Relaxed structures: Fm-3m Cu(100) on P21 AsS2(100)

12 cells of Cu(100) on 1 of AsS2(100), with [011] along [001]; the film is strained by +4.9% and −1.0% in the plane and −2.9% along its normal. The learned potential PET-MAD placed the film on the substrate, for up to three pairs of terminations. DFT then relaxed up to 6 Å on each side of the interface, with the rest of the substrate held and the rest of the film rigid, and the same atoms of each slab alone.

The interface (32 As, 84 Cu and 64 S atoms), relaxed in r2SCAN+rVV10:
180
Lattice="7.9422 0 0 0 9.996 0 0 0 51.84" pbc="T T F"
As 3.018 2.952 6.643
S 3.28 5.033 7.449
S 4.97 2.151 7.607
S 6.808 5.016 7.795
S 4.74 0.194 8.111
S 1.278 2.417 8.063
As 6.959 7.226 8.286
S 1.325 0.406 8.409
As 4.924 4.833 9.093
S 5.075 7.084 9.552
S 0.789 7.188 9.743
As 3.137 0.034 9.811
As 0.93 5.042 10.35
S 3.222 2.139 10.563
S 6.777 2.114 10.572
As 7.016 9.877 10.914
S 2.778 5.266 11.709
As 4.986 2.116 12.048
S 7.201 4.965 11.979
S 0.873 9.88 12.338
S 5.196 9.893 12.332
S 2.763 7.077 12.646
As 0.973 2.047 12.924
S 7.155 6.784 12.883
S 2.84 1.786 14.293
As 1.08 7.045 14.253
S 7.232 2.079 14.53
S 1.179 4.882 14.838
S 4.798 4.895 14.845
As 5.019 7.113 15.185
S 2.787 9.935 15.159
S 7.184 0.228 15.384
As 2.977 4.862 16.276
S 3.215 7.079 16.663
S 6.792 7.107 16.676
As 1.083 9.951 16.771
As 6.912 4.953 17.262
S 1.204 2.109 17.358
S 4.781 2.081 17.37
As 5.019 9.86 17.757
S 0.812 5.226 18.649
As 2.976 2.115 18.848
S 5.209 4.937 18.875
S 3.197 9.893 19.189
S 6.816 9.88 19.195
S 0.764 7.077 19.503
S 5.156 6.784 19.74
As 6.916 2.047 19.78
S 0.841 1.786 21.15
As 7.023 7.045 21.11
S 5.233 2.079 21.387
S 2.799 4.895 21.701
S 7.123 4.882 21.695
As 3.021 7.113 22.042
S 0.788 9.935 22.015
S 5.185 0.228 22.241
As 0.978 4.862 23.133
S 1.216 7.079 23.52
S 4.793 7.107 23.532
As 7.026 9.951 23.628
As 4.914 4.953 24.119
S 2.782 2.081 24.227
S 7.147 2.109 24.215
As 3.02 9.86 24.614
S 6.755 5.226 25.506
As 0.977 2.115 25.705
S 3.21 4.937 25.732
S 1.199 9.893 26.046
S 4.817 9.88 26.052
S 6.707 7.077 26.36
As 4.917 2.047 26.637
S 3.157 6.784 26.597
S 6.784 1.786 28.007
As 5.024 7.045 27.966
S 3.234 2.079 28.244
S 5.057 4.877 28.515
S 0.779 4.885 28.569
As 0.991 7.135 28.886
S 6.774 9.955 28.906
S 3.287 0.197 29.057
As 6.833 4.839 29.959
S 7.058 7.096 30.257
As 5.079 0.069 30.512
S 2.666 7.016 30.475
As 2.483 4.781 30.89
S 0.978 2.239 30.985
S 5.122 2.195 31.095
As 1.224 0.198 31.467
S 0.665 4.9 32.463
S 5.544 5.306 33.031
S 7.376 0.078 33.136
S 3.006 0.328 33.091
As 6.522 2.273 33.057
S 3.496 4.872 33.051
S 0.809 6.874 33.136
As 4.185 8.168 33.343
Cu 2.681 6.596 34.655
Cu 0.275 3.994 34.835
Cu 5.588 4.008 34.943
Cu 5.479 6.575 34.946
Cu 0.173 1.498 34.984
Cu 2.753 1.571 34.959
Cu 5.344 1.563 35.02
Cu 2.827 4.001 34.984
Cu 2.69 9.074 35.003
Cu 5.516 9.091 35.027
Cu 0.072 6.529 35.135
Cu 0.098 9.016 35.064
Cu 4.069 7.764 36.613
Cu 4.097 0.306 36.729
Cu 1.468 2.787 36.667
Cu 4.12 2.819 36.7
Cu 6.816 2.801 36.687
Cu 1.514 5.282 36.67
Cu 4.112 5.302 36.653
Cu 6.76 5.259 36.723
Cu 1.489 7.788 36.712
Cu 1.46 0.291 36.75
Cu 6.741 0.311 36.761
Cu 6.721 7.778 36.773
Cu 0.148 1.554 38.446
Cu 2.786 1.551 38.443
Cu 5.433 1.556 38.438
Cu 0.164 4.04 38.442
Cu 2.788 4.047 38.434
Cu 5.439 4.042 38.427
Cu 0.163 6.52 38.422
Cu 2.803 6.537 38.421
Cu 5.401 6.53 38.423
Cu 0.14 9.035 38.444
Cu 2.802 9.027 38.432
Cu 5.399 9.03 38.433
Cu 1.465 0.291 40.167
Cu 4.112 0.291 40.167
Cu 6.76 0.291 40.167
Cu 1.465 2.791 40.167
Cu 4.112 2.791 40.167
Cu 6.76 2.791 40.167
Cu 1.465 5.29 40.167
Cu 4.112 5.29 40.167
Cu 6.76 5.29 40.167
Cu 1.465 7.788 40.167
Cu 4.112 7.788 40.167
Cu 6.76 7.788 40.167
Cu 0.141 1.542 41.867
Cu 2.788 1.542 41.867
Cu 5.436 1.542 41.867
Cu 0.141 4.041 41.867
Cu 2.788 4.041 41.867
Cu 5.436 4.041 41.867
Cu 0.141 6.539 41.867
Cu 2.788 6.539 41.867
Cu 5.436 6.539 41.867
Cu 0.141 9.039 41.867
Cu 2.788 9.039 41.867
Cu 5.436 9.039 41.867
Cu 1.464 0.29 43.6
Cu 4.111 0.29 43.6
Cu 6.758 0.29 43.6
Cu 1.464 2.789 43.6
Cu 4.111 2.789 43.6
Cu 6.758 2.789 43.6
Cu 1.464 5.288 43.6
Cu 4.111 5.288 43.6
Cu 6.758 5.288 43.6
Cu 1.464 7.787 43.6
Cu 4.111 7.787 43.6
Cu 6.758 7.787 43.6
Cu 0.14 1.54 45.267
Cu 2.788 1.54 45.267
Cu 5.435 1.54 45.267
Cu 0.14 4.039 45.267
Cu 2.788 4.039 45.267
Cu 5.435 4.039 45.267
Cu 0.14 6.538 45.267
Cu 2.788 6.538 45.267
Cu 5.435 6.538 45.267
Cu 0.14 9.037 45.267
Cu 2.788 9.037 45.267
Cu 5.435 9.037 45.267

The slab of P21 AsS2(100) alone (32 As and 64 S atoms), relaxed in r2SCAN+rVV10:
96
Lattice="7.9422 0 0 0 9.996 0 0 0 40.96" pbc="T T F"
As 3.018 2.952 6.68
S 3.28 5.033 7.487
S 4.97 2.151 7.644
S 6.808 5.016 7.832
S 4.74 0.194 8.149
S 1.278 2.417 8.101
As 6.959 7.226 8.323
S 1.325 0.406 8.447
As 4.924 4.833 9.131
S 5.075 7.084 9.59
As 3.137 0.034 9.849
S 0.789 7.188 9.78
As 0.93 5.042 10.387
S 3.222 2.139 10.601
S 6.777 2.114 10.609
As 7.016 9.877 10.951
S 2.778 5.266 11.746
S 7.201 4.965 12.017
As 4.986 2.116 12.086
S 0.873 9.88 12.376
S 5.196 9.893 12.37
S 2.763 7.077 12.684
S 7.155 6.784 12.921
As 0.973 2.047 12.961
S 2.84 1.786 14.331
As 1.08 7.045 14.29
S 7.232 2.079 14.568
S 1.179 4.882 14.876
S 4.798 4.895 14.882
As 5.019 7.113 15.223
S 2.787 9.935 15.196
S 7.184 0.228 15.422
As 2.977 4.862 16.314
S 3.215 7.079 16.701
S 6.792 7.107 16.713
As 1.083 9.951 16.809
As 6.912 4.953 17.3
S 1.204 2.109 17.395
S 4.781 2.081 17.408
As 5.019 9.86 17.795
S 0.812 5.226 18.687
As 2.976 2.115 18.886
S 5.209 4.937 18.913
S 3.197 9.893 19.227
S 6.816 9.88 19.233
S 0.764 7.077 19.541
As 6.916 2.047 19.818
S 5.156 6.784 19.778
As 7.023 7.045 21.147
S 0.841 1.786 21.188
S 5.233 2.079 21.425
S 2.799 4.895 21.739
S 7.123 4.882 21.733
As 3.021 7.113 22.08
S 0.788 9.935 22.053
S 5.185 0.228 22.279
As 0.978 4.862 23.17
S 1.216 7.079 23.558
S 4.793 7.107 23.57
As 7.026 9.951 23.665
As 4.914 4.953 24.157
S 2.782 2.081 24.265
S 7.147 2.109 24.252
As 3.02 9.86 24.652
S 6.755 5.226 25.544
As 0.977 2.115 25.742
S 3.21 4.937 25.769
S 1.199 9.893 26.083
S 4.817 9.88 26.09
S 6.707 7.077 26.398
S 3.157 6.784 26.635
As 4.917 2.047 26.675
S 6.784 1.786 28.044
As 5.024 7.045 28.004
S 3.234 2.079 28.281
S 0.772 4.85 28.581
S 5.096 4.882 28.604
As 1.007 7.08 28.859
S 6.755 9.951 28.952
S 3.2 0.253 29.21
As 6.905 4.867 30.02
S 2.772 7.121 30.335
S 7.147 7.095 30.345
As 5.062 0.006 30.552
As 2.865 5.02 31.094
S 5.182 2.148 31.178
S 0.919 2.06 31.363
As 1.083 9.8 31.8
S 4.672 5.389 32.49
As 6.965 2.154 32.635
S 1.245 5.178 32.777
S 4.709 7.403 32.863
S 7.107 9.936 33.066
S 1.019 7.146 33.275
S 2.681 0.003 33.489
As 2.958 7.907 34.29

The strained slab of Fm-3m Cu(100) alone (84 Cu atoms), relaxed in r2SCAN+rVV10:
84
Lattice="7.9422 0 0 0 9.996 0 0 0 24" pbc="T T F"
Cu 0.137 1.533 6.865
Cu 2.784 1.533 6.866
Cu 5.432 1.532 6.865
Cu 0.137 4.032 6.866
Cu 2.784 4.032 6.866
Cu 5.432 4.032 6.866
Cu 0.136 6.531 6.866
Cu 2.784 6.53 6.866
Cu 5.433 6.53 6.866
Cu 0.137 9.029 6.865
Cu 2.783 9.03 6.865
Cu 5.433 9.029 6.865
Cu 1.46 0.283 8.526
Cu 4.108 0.283 8.525
Cu 6.756 0.283 8.526
Cu 1.46 2.782 8.527
Cu 4.108 2.782 8.526
Cu 6.756 2.782 8.526
Cu 1.461 5.281 8.527
Cu 4.108 5.281 8.526
Cu 6.756 5.281 8.527
Cu 1.461 7.78 8.526
Cu 4.108 7.78 8.525
Cu 6.756 7.78 8.527
Cu 0.137 1.533 10.26
Cu 2.785 1.532 10.26
Cu 5.432 1.532 10.26
Cu 0.137 4.032 10.261
Cu 2.785 4.032 10.26
Cu 5.432 4.032 10.26
Cu 0.137 6.531 10.261
Cu 2.785 6.531 10.26
Cu 5.431 6.531 10.26
Cu 0.137 9.03 10.26
Cu 2.785 9.03 10.26
Cu 5.431 9.03 10.26
Cu 1.461 0.283 12.001
Cu 4.108 0.283 12.001
Cu 6.756 0.283 12.001
Cu 1.461 2.782 12.001
Cu 4.108 2.782 12.001
Cu 6.756 2.782 12.001
Cu 1.461 5.281 12.001
Cu 4.108 5.281 12.001
Cu 6.756 5.281 12.001
Cu 1.461 7.78 12.001
Cu 4.108 7.78 12.001
Cu 6.756 7.78 12.001
Cu 0.137 1.533 13.702
Cu 2.784 1.533 13.702
Cu 5.432 1.533 13.702
Cu 0.137 4.032 13.702
Cu 2.784 4.032 13.702
Cu 5.432 4.032 13.702
Cu 0.137 6.531 13.702
Cu 2.784 6.531 13.702
Cu 5.432 6.531 13.702
Cu 0.137 9.03 13.702
Cu 2.784 9.03 13.702
Cu 5.432 9.03 13.702
Cu 1.459 0.282 15.434
Cu 4.107 0.282 15.434
Cu 6.754 0.282 15.434
Cu 1.459 2.781 15.434
Cu 4.107 2.781 15.434
Cu 6.754 2.781 15.434
Cu 1.459 5.28 15.434
Cu 4.107 5.28 15.434
Cu 6.754 5.28 15.434
Cu 1.459 7.779 15.434
Cu 4.107 7.779 15.434
Cu 6.754 7.779 15.434
Cu 0.136 1.531 17.101
Cu 2.783 1.531 17.101
Cu 5.431 1.531 17.101
Cu 0.136 4.03 17.101
Cu 2.783 4.03 17.101
Cu 5.431 4.03 17.101
Cu 0.136 6.529 17.101
Cu 2.783 6.529 17.101
Cu 5.431 6.529 17.101
Cu 0.136 9.028 17.101
Cu 2.783 9.028 17.101
Cu 5.431 9.028 17.101
